Relaxed structures: Sr2ZnO2I2

In Sr2ZnO2I2, one I atom in 12 was replaced by S or Se. All runs used one cell of 42 atoms, in which the atoms and the lattice relaxed.

Sr2ZnO2I2 (C2/m), relaxed in HSE06:
{"group": "C2/m", "cell": {"a": 11.689, "b": 4.186, "c": 8.557, "beta": 121.91}, "sites": [["I", "4i", 0.0714, 0.5, 0.3459], ["O", "4i", 0.1738, 0, 0.06], ["Sr", "4i", 0.2057, 0, 0.7974], ["Zn", "2a", 0, 0, 0]]}

Sr2ZnO2I2 (C2/m), relaxed in PBEsol:
{"group": "C2/m", "cell": {"a": 11.644, "b": 4.123, "c": 8.3, "beta": 122.72}, "sites": [["I", "4i", 0.0737, 0.5, 0.3501], ["O", "4i", 0.1745, 0, 0.0611], ["Sr", "4i", 0.2029, 0, 0.789], ["Zn", "2a", 0, 0, 0]]}

Sr2ZnO2I2 (C2/m), relaxed in r2SCAN+D3(BJ)-ATM:
{"group": "C2/m", "cell": {"a": 11.716, "b": 4.161, "c": 8.371, "beta": 122.77}, "sites": [["I", "4i", 0.0729, 0.5, 0.3482], ["O", "4i", 0.1736, 0, 0.0609], ["Sr", "4i", 0.2036, 0, 0.7903], ["Zn", "2a", 0, 0, 0]]}

Sr2ZnO2I2 (C2/m), relaxed in r2SCANh:
{"group": "C2/m", "cell": {"a": 11.706, "b": 4.182, "c": 8.466, "beta": 122.4}, "sites": [["I", "4i", 0.0717, 0.5, 0.346], ["O", "4i", 0.1734, 0, 0.0603], ["Sr", "4i", 0.205, 0, 0.7942], ["Zn", "2a", 0, 0, 0]]}

S substituting for I in Sr2ZnO2I2 (C2/m), 1 in 12, spin-polarized, relaxed in HSE06 (doubtful: the result may have an error that comes from the set-up or the analysis):
42
Lattice="-1.3129 6.2593 -7.2928 -1.3129 -6.2593 -7.2928 -11.6411 0 -0.0041" pbc="T T T"
Zn -2.642 0 -14.547
O -12.513 0 -14.185
Sr -5.96 0 -13.086
I -3.3 -2.027 -11.983
I -3.3 2.027 -11.983
I -9.464 0 -11.803
I -6.413 -2.086 -9.834
I -6.413 2.086 -9.834
S -12.217 0 -9.07
Sr -3.83 -4.183 -8.775
Sr -9.66 -2.032 -8.821
Sr -3.783 0 -8.798
Sr -9.66 2.032 -8.821
Sr -3.83 4.183 -8.775
O -8.893 -4.166 -7.773
O -8.893 4.166 -7.773
O -3.082 -2.116 -7.749
O -8.856 0 -7.735
O -3.082 2.116 -7.749
Zn -12.917 -1.951 -7.511
Zn -12.917 1.951 -7.511
Zn -7.135 -4.132 -7.354
Zn -7.135 4.132 -7.354
Zn -7.1 0 -7.294
O -11.192 -2.056 -6.891
O -5.339 0 -6.869
O -11.192 2.056 -6.891
O -5.398 -4.192 -6.849
O -5.398 4.192 -6.849
Sr -10.46 -4.131 -5.901
Sr -10.46 4.131 -5.901
Sr -4.574 -2.087 -5.832
Sr -10.416 0 -5.826
Sr -4.574 2.087 -5.832
I -7.845 -2.093 -4.809
I -2.029 0 -4.752
I -7.845 2.093 -4.809
I -10.903 -2.134 -2.547
I -5.101 0 -2.528
I -10.903 2.134 -2.547
Sr -8.342 0 -1.521
O -1.768 0 -0.407

S substituting for I in Sr2ZnO2I2 (C2/m), 1 in 12, spin-polarized, relaxed in PBEsol (doubtful: the result may have an error that comes from the set-up or the analysis):
42
Lattice="-1.3235 6.1652 -7.012 -1.3235 -6.1652 -7.012 -11.5815 0 -0.032" pbc="T T T"
Zn -2.671 0 -13.962
O -12.484 0 -13.63
Sr -5.981 0 -12.539
I -3.321 -2.004 -11.509
I -3.321 2.004 -11.509
I -9.386 0 -11.41
I -6.417 -2.052 -9.492
I -6.417 2.052 -9.492
S -12.183 0 -8.811
Sr -3.823 -4.116 -8.497
Sr -9.635 -2 -8.545
Sr -3.767 0 -8.54
Sr -9.635 2 -8.545
Sr -3.823 4.116 -8.497
O -8.878 -4.096 -7.49
O -3.076 -2.075 -7.463
O -8.83 0 -7.452
O -3.076 2.075 -7.463
O -8.878 4.096 -7.49
Zn -12.85 -1.85 -7.308
Zn -12.85 1.85 -7.308
Zn -7.123 -4.062 -7.078
Zn -7.123 4.062 -7.078
Zn -7.075 0 -7.028
O -5.386 -4.117 -6.59
O -11.153 -2.03 -6.622
O -5.32 0 -6.611
O -11.153 2.03 -6.622
O -5.386 4.117 -6.59
Sr -10.433 -4.07 -5.618
Sr -4.565 -2.05 -5.56
Sr -10.381 0 -5.559
Sr -4.565 2.05 -5.56
Sr -10.433 4.07 -5.618
I -7.809 -2.061 -4.599
I -7.809 2.061 -4.599
I -2.014 0 -4.538
I -10.863 -2.103 -2.496
I -5.09 0 -2.468
I -10.863 2.103 -2.496
Sr -8.299 0 -1.52
O -1.766 0 -0.402

S substituting for I in Sr2ZnO2I2 (C2/m), 1 in 12, spin-polarized, relaxed in r2SCAN (doubtful: the result may have an error that comes from the set-up or the analysis):
42
Lattice="-1.3131 6.26 -7.1849 -1.3131 -6.26 -7.1849 -11.654 0 -0.002" pbc="T T T"
Zn -2.647 0 -14.323
O -12.533 0 -13.964
Sr -5.983 0 -12.866
I -3.303 -2.03 -11.81
I -3.303 2.03 -11.81
I -9.453 0 -11.657
I -6.424 -2.085 -9.693
I -6.424 2.085 -9.693
S -12.25 0 -8.949
Sr -3.824 -4.18 -8.667
Sr -9.666 -2.029 -8.711
Sr -3.775 0 -8.708
Sr -9.666 2.029 -8.711
Sr -3.824 4.18 -8.667
O -8.9 -4.161 -7.657
O -8.9 4.161 -7.657
O -3.073 -2.108 -7.638
O -8.857 0 -7.616
O -3.073 2.108 -7.638
Zn -12.921 -1.904 -7.429
Zn -12.921 1.904 -7.429
Zn -7.146 -4.13 -7.236
Zn -7.103 0 -7.185
Zn -7.146 4.13 -7.236
O -11.21 -2.053 -6.776
O -5.346 0 -6.765
O -11.21 2.053 -6.776
O -5.41 -4.184 -6.744
O -5.41 4.184 -6.744
Sr -10.483 -4.131 -5.782
Sr -10.483 4.131 -5.782
Sr -4.579 -2.083 -5.719
Sr -10.429 0 -5.706
Sr -4.579 2.083 -5.719
I -7.849 -2.093 -4.728
I -2.019 0 -4.665
I -7.849 2.093 -4.728
I -10.916 -2.139 -2.505
I -5.109 0 -2.488
I -10.916 2.139 -2.505
Sr -8.344 0 -1.516
O -1.768 0 -0.402

S substituting for I in Sr2ZnO2I2 (C2/m), 1 in 12, spin-polarized, relaxed in r2SCAN+D3(BJ)-ATM (doubtful: the result may have an error that comes from the set-up or the analysis):
42
Lattice="-1.3221 6.2187 -7.067 -1.3221 -6.2187 -7.067 -11.6589 0 -0.0154" pbc="T T T"
Zn -2.665 0 -14.082
O -12.556 0 -13.731
Sr -6.002 0 -12.638
I -3.314 -2.018 -11.609
I -3.314 2.018 -11.609
I -9.442 0 -11.5
I -6.443 -2.069 -9.552
I -6.443 2.069 -9.552
S -12.264 0 -8.861
Sr -3.837 -4.152 -8.551
Sr -9.681 -2.017 -8.598
Sr -3.784 0 -8.588
Sr -9.681 2.017 -8.598
Sr -3.837 4.152 -8.551
O -8.914 -4.131 -7.54
O -3.081 -2.094 -7.516
O -8.87 0 -7.502
O -3.081 2.094 -7.516
O -8.914 4.131 -7.54
Zn -12.934 -1.889 -7.328
Zn -12.934 1.889 -7.328
Zn -7.159 -4.102 -7.12
Zn -7.116 0 -7.071
Zn -7.159 4.102 -7.12
O -11.226 -2.038 -6.672
O -5.359 0 -6.653
O -11.226 2.038 -6.672
O -5.422 -4.154 -6.634
O -5.422 4.154 -6.634
Sr -10.494 -4.102 -5.667
Sr -10.494 4.102 -5.667
Sr -4.59 -2.07 -5.603
Sr -10.441 0 -5.596
Sr -4.59 2.07 -5.603
I -7.855 -2.078 -4.639
I -2.023 0 -4.577
I -7.855 2.078 -4.639
I -10.928 -2.123 -2.486
I -5.119 0 -2.464
I -10.928 2.123 -2.486
Sr -8.349 0 -1.516
O -1.767 0 -0.4

S substituting for I in Sr2ZnO2I2 (C2/m), 1 in 12, spin-polarized, relaxed in r2SCANh (doubtful: the result may have an error that comes from the set-up or the analysis):
42
Lattice="-1.3127 6.2494 -7.175 -1.3127 -6.2494 -7.175 -11.651 0 -0.0018" pbc="T T T"
Zn -2.645 0 -14.306
O -12.528 0 -13.944
Sr -5.974 0 -12.853
I -3.299 -2.028 -11.792
I -3.299 2.028 -11.792
I -9.44 0 -11.649
I -6.422 -2.083 -9.679
I -6.422 2.083 -9.679
S -12.242 0 -8.948
Sr -3.827 -4.174 -8.655
Sr -9.665 -2.028 -8.698
Sr -3.775 0 -8.682
Sr -9.665 2.028 -8.698
Sr -3.827 4.174 -8.655
O -8.897 -4.155 -7.646
O -3.075 -2.108 -7.624
O -8.856 0 -7.606
O -3.075 2.108 -7.624
O -8.897 4.155 -7.646
Zn -12.922 -1.93 -7.403
Zn -12.922 1.93 -7.403
Zn -7.143 -4.125 -7.228
Zn -7.103 0 -7.172
Zn -7.143 4.125 -7.228
O -11.207 -2.047 -6.77
O -5.347 0 -6.753
O -11.207 2.047 -6.77
O -5.408 -4.178 -6.736
O -5.408 4.178 -6.736
Sr -10.476 -4.123 -5.776
Sr -10.476 4.123 -5.776
Sr -4.579 -2.083 -5.712
Sr -10.427 0 -5.701
Sr -4.579 2.083 -5.712
I -7.845 -2.089 -4.723
I -2.02 0 -4.66
I -7.845 2.089 -4.723
I -10.917 -2.132 -2.503
I -5.111 0 -2.484
I -10.917 2.132 -2.503
Sr -8.344 0 -1.511
O -1.766 0 -0.403

Se substituting for I in Sr2ZnO2I2 (C2/m), 1 in 12, spin-polarized, relaxed in HSE06 (doubtful: the result may have an error that comes from the set-up or the analysis):
42
Lattice="-1.3075 6.2723 -7.2819 -1.3075 -6.2723 -7.2819 -11.6545 0 0.0081" pbc="T T T"
Zn -2.628 0 -14.523
O -12.513 0 -14.139
Sr -5.947 0 -13.06
I -3.288 -2.034 -11.968
I -3.288 2.034 -11.968
I -9.398 0 -11.842
I -6.406 -2.093 -9.815
I -6.406 2.093 -9.815
Se -12.218 0 -9.21
Sr -3.83 -4.195 -8.755
Sr -9.647 -2.051 -8.801
Sr -3.801 0 -8.766
Sr -9.647 2.051 -8.801
Sr -3.83 4.195 -8.755
O -8.893 -4.177 -7.748
O -3.087 -2.126 -7.725
O -8.863 0 -7.716
O -3.087 2.126 -7.725
O -8.893 4.177 -7.748
Zn -12.937 -1.997 -7.471
Zn -12.937 1.997 -7.471
Zn -7.136 -4.154 -7.323
Zn -7.111 0 -7.26
Zn -7.136 4.154 -7.323
O -11.202 -2.062 -6.879
O -11.202 2.062 -6.879
O -5.396 -4.2 -6.83
O -5.35 0 -6.838
O -5.396 4.2 -6.83
Sr -10.462 -4.142 -5.874
Sr -10.462 4.142 -5.874
Sr -4.58 -2.096 -5.81
Sr -10.432 0 -5.816
Sr -4.58 2.096 -5.81
I -7.857 -2.097 -4.788
I -7.857 2.097 -4.788
I -2.032 0 -4.745
I -10.917 -2.117 -2.525
I -5.109 0 -2.513
I -10.917 2.117 -2.525
Sr -8.353 0 -1.498
O -1.767 0 -0.402

Se substituting for I in Sr2ZnO2I2 (C2/m), 1 in 12, spin-polarized, relaxed in PBEsol (doubtful: the result may have an error that comes from the set-up or the analysis):
42
Lattice="-1.3191 6.1771 -6.9857 -1.3191 -6.1771 -6.9857 -11.6083 0 -0.0197" pbc="T T T"
Zn -2.654 0 -13.921
O -12.497 0 -13.559
Sr -5.968 0 -12.482
I -3.311 -2.015 -11.463
I -3.311 2.015 -11.463
I -9.347 0 -11.406
I -6.417 -2.058 -9.453
I -6.417 2.058 -9.453
Se -12.192 0 -8.931
Sr -3.826 -4.128 -8.463
Sr -9.629 -2.019 -8.509
Sr -3.788 0 -8.492
Sr -9.629 2.019 -8.509
Sr -3.826 4.128 -8.463
O -8.886 -4.108 -7.446
O -3.085 -2.084 -7.426
O -8.846 0 -7.42
O -3.085 2.084 -7.426
O -8.886 4.108 -7.446
Zn -12.888 -1.91 -7.242
Zn -12.888 1.91 -7.242
Zn -7.131 -4.086 -7.026
Zn -7.093 0 -6.988
Zn -7.131 4.086 -7.026
O -5.389 -4.127 -6.554
O -11.176 -2.035 -6.598
O -5.338 0 -6.567
O -11.176 2.035 -6.598
O -5.389 4.127 -6.554
Sr -10.449 -4.08 -5.577
Sr -10.449 4.08 -5.577
Sr -4.581 -2.058 -5.524
Sr -10.41 0 -5.534
Sr -4.581 2.058 -5.524
I -7.829 -2.063 -4.566
I -7.829 2.063 -4.566
I -2.022 0 -4.523
I -10.889 -2.081 -2.469
I -5.1 0 -2.453
I -10.889 2.081 -2.469
Sr -8.313 0 -1.5
O -1.765 0 -0.397

Se substituting for I in Sr2ZnO2I2 (C2/m), 1 in 12, spin-polarized, relaxed in r2SCAN (doubtful: the result may have an error that comes from the set-up or the analysis):
42
Lattice="-1.3094 6.2721 -7.1661 -1.3094 -6.2721 -7.1661 -11.6729 0 0.0082" pbc="T T T"
Zn -2.633 0 -14.292
O -12.539 0 -13.904
Sr -5.971 0 -12.826
I -3.298 -2.041 -11.777
I -3.298 2.041 -11.777
I -9.398 0 -11.676
I -6.422 -2.091 -9.664
I -6.422 2.091 -9.664
Se -12.249 0 -9.074
Sr -9.66 -2.047 -8.684
Sr -3.796 0 -8.668
Sr -9.66 2.047 -8.684
Sr -3.826 -4.192 -8.643
Sr -3.826 4.192 -8.643
O -8.905 -4.172 -7.623
O -3.081 -2.119 -7.607
O -8.869 0 -7.591
O -3.081 2.119 -7.607
O -8.905 4.172 -7.623
Zn -12.95 -1.959 -7.371
Zn -12.95 1.959 -7.371
Zn -7.151 -4.151 -7.197
Zn -7.151 4.151 -7.197
Zn -7.117 0 -7.149
O -11.228 -2.062 -6.757
O -11.228 2.062 -6.757
O -5.41 -4.194 -6.719
O -5.36 0 -6.731
O -5.41 4.194 -6.719
Sr -10.49 -4.141 -5.748
Sr -4.593 -2.092 -5.69
Sr -10.452 0 -5.688
Sr -4.593 2.092 -5.69
Sr -10.49 4.141 -5.748
I -7.864 -2.095 -4.702
I -2.028 0 -4.661
I -7.864 2.095 -4.702
I -10.933 -2.116 -2.483
I -5.117 0 -2.477
I -10.933 2.116 -2.483
Sr -8.355 0 -1.496
O -1.766 0 -0.399

Se substituting for I in Sr2ZnO2I2 (C2/m), 1 in 12, spin-polarized, relaxed in r2SCAN+D3(BJ)-ATM (doubtful: the result may have an error that comes from the set-up or the analysis):
42
Lattice="-1.317 6.2331 -7.0404 -1.317 -6.2331 -7.0404 -11.6797 0 -0.0028" pbc="T T T"
Zn -2.648 0 -14.036
O -12.561 0 -13.655
Sr -5.989 0 -12.581
I -3.307 -2.032 -11.567
I -3.307 2.032 -11.567
I -9.388 0 -11.502
I -6.438 -2.076 -9.511
I -6.438 2.076 -9.511
Se -12.265 0 -8.975
Sr -9.675 -2.037 -8.562
Sr -9.675 2.037 -8.562
Sr -3.835 -4.166 -8.515
Sr -3.802 0 -8.541
Sr -3.835 4.166 -8.515
O -8.919 -4.144 -7.497
O -3.087 -2.103 -7.477
O -8.882 0 -7.47
O -3.087 2.103 -7.477
O -8.919 4.144 -7.497
Zn -12.965 -1.945 -7.253
Zn -12.965 1.945 -7.253
Zn -7.164 -4.126 -7.071
Zn -7.164 4.126 -7.071
Zn -7.129 0 -7.035
O -5.421 -4.166 -6.601
O -11.243 -2.045 -6.642
O -5.373 0 -6.612
O -11.243 2.045 -6.642
O -5.421 4.166 -6.601
Sr -10.503 -4.114 -5.623
Sr -4.606 -2.078 -5.568
Sr -10.462 0 -5.568
Sr -4.606 2.078 -5.568
Sr -10.503 4.114 -5.623
I -7.871 -2.082 -4.607
I -2.028 0 -4.571
I -7.871 2.082 -4.607
I -10.949 -2.099 -2.461
I -5.126 0 -2.452
I -10.949 2.099 -2.461
Sr -8.36 0 -1.494
O -1.765 0 -0.397

Se substituting for I in Sr2ZnO2I2 (C2/m), 1 in 12, spin-polarized, relaxed in r2SCANh (doubtful: the result may have an error that comes from the set-up or the analysis):
42
Lattice="-1.3096 6.2633 -7.1569 -1.3096 -6.2633 -7.1569 -11.6723 0 0.0077" pbc="T T T"
Zn -2.633 0 -14.273
O -12.539 0 -13.888
Sr -5.969 0 -12.812
I -3.294 -2.037 -11.765
I -3.294 2.037 -11.765
I -9.389 0 -11.671
I -6.42 -2.088 -9.649
I -6.42 2.088 -9.649
Se -12.243 0 -9.073
Sr -9.66 -2.047 -8.673
Sr -9.66 2.047 -8.673
Sr -3.828 -4.187 -8.627
Sr -3.795 0 -8.645
Sr -3.828 4.187 -8.627
O -8.903 -4.167 -7.615
O -3.082 -2.118 -7.594
O -8.87 0 -7.585
O -3.082 2.118 -7.594
O -8.903 4.167 -7.615
Zn -12.955 -1.976 -7.344
Zn -12.955 1.976 -7.344
Zn -7.15 -4.147 -7.19
Zn -7.15 4.147 -7.19
Zn -7.12 0 -7.143
O -11.227 -2.055 -6.753
O -11.227 2.055 -6.753
O -5.411 -4.19 -6.711
O -5.365 0 -6.721
O -5.411 4.19 -6.711
Sr -10.487 -4.135 -5.746
Sr -4.597 -2.091 -5.685
Sr -10.449 0 -5.684
Sr -4.597 2.091 -5.685
Sr -10.487 4.135 -5.746
I -7.865 -2.091 -4.697
I -2.029 0 -4.663
I -7.865 2.091 -4.697
I -10.936 -2.112 -2.48
I -5.116 0 -2.473
I -10.936 2.112 -2.48
Sr -8.357 0 -1.492
O -1.764 0 -0.398
